Relaxed structures: Ca2Ni2Ge

The outermost plane of Ca on both faces of a (100) film of Ca2Ni2Ge was replaced by Li, Sr or Ba. The film has 20 atoms in its cell. They relaxed, at the in-plane lattice that an earlier step gave it.

A (100) film of Ca2Ni2Ge, about 9 Å thick (on the ordered crystal's own axes), relaxed in PBEsol:
20
Lattice="7.5862 0 0 0 5.4783 0 0 0 20.11" pbc="T T F"
Ca 1.685 1.886 6.295
Ca 5.479 3.592 6.295
Ni 4.498 0.732 6.926
Ni 0.705 4.746 6.926
Ge 6.608 0.604 7.83
Ge 2.815 4.874 7.83
Ni 1.134 0.769 8.985
Ni 4.927 4.709 8.985
Ca 3.796 2.086 9.129
Ca 0.003 3.392 9.129
Ca 6.517 0.653 10.981
Ca 2.723 4.825 10.981
Ni 1.593 1.97 11.125
Ni 5.386 3.508 11.125
Ge 3.705 2.135 12.28
Ge 7.498 3.343 12.28
Ni 5.814 2.007 13.184
Ni 2.021 3.471 13.184
Ca 1.041 0.853 13.815
Ca 4.834 4.625 13.815

A (100) film of Ca2Ni2Ge, about 9 Å thick (on the ordered crystal's own axes), with Li for the outermost Ca, relaxed in PBEsol:
20
Lattice="7.5862 0 0 0 5.4783 0 0 0 20.5209" pbc="T T F"
Li 1.686 1.919 6.818
Li 5.479 3.56 6.818
Ni 4.501 0.547 7.158
Ni 0.708 4.932 7.158
Ge 6.564 0.64 8.098
Ge 2.77 4.838 8.098
Ni 1.104 0.756 9.223
Ni 4.897 4.722 9.223
Ca 3.799 2.088 9.275
Ca 0.005 3.39 9.275
Ca 6.514 0.651 11.245
Ca 2.721 4.827 11.245
Ni 1.623 1.983 11.298
Ni 5.416 3.495 11.298
Ge 3.749 2.099 12.423
Ge 7.542 3.379 12.423
Ni 5.812 2.193 13.363
Ni 2.019 3.286 13.363
Li 1.041 0.82 13.703
Li 4.834 4.658 13.703

A (100) film of Ca2Ni2Ge, about 9 Å thick (on the ordered crystal's own axes), with Sr for the outermost Ca, relaxed in PBEsol:
20
Lattice="7.5862 0 0 0 5.4783 0 0 0 20.5209" pbc="T T F"
Sr 1.678 1.831 6.245
Sr 5.471 3.647 6.245
Ni 4.531 0.736 7.133
Ni 0.738 4.743 7.133
Ge 6.631 0.582 8.06
Ge 2.838 4.896 8.06
Ni 1.142 0.75 9.205
Ni 4.935 4.728 9.205
Ca 3.789 2.11 9.31
Ca 7.582 3.368 9.31
Ca 6.524 0.629 11.211
Ca 2.731 4.849 11.211
Ni 1.584 1.989 11.315
Ni 5.377 3.49 11.315
Ge 3.682 2.157 12.461
Ge 7.475 3.321 12.461
Ni 5.782 2.003 13.388
Ni 1.989 3.475 13.388
Sr 1.049 0.908 14.276
Sr 4.842 4.57 14.276

A (100) film of Ca2Ni2Ge, about 9 Å thick (on the ordered crystal's own axes), with Ba for the outermost Ca, relaxed in PBEsol:
20
Lattice="7.5862 0 0 0 5.4783 0 0 0 20.5209" pbc="T T F"
Ba 1.585 1.713 6.036
Ba 5.379 3.765 6.036
Ni 4.558 0.737 7.117
Ni 0.765 4.741 7.117
Ge 6.644 0.557 8.094
Ge 2.851 4.922 8.094
Ni 1.145 0.74 9.217
Ni 4.938 4.738 9.217
Ca 3.781 2.125 9.284
Ca 7.574 3.354 9.284
Ca 6.532 0.615 11.237
Ca 2.739 4.864 11.237
Ni 1.581 1.999 11.304
Ni 5.374 3.479 11.304
Ge 3.669 2.183 12.427
Ge 7.462 3.296 12.427
Ni 5.754 2.002 13.404
Ni 1.961 3.476 13.404
Ba 1.141 1.026 14.485
Ba 4.934 4.452 14.485
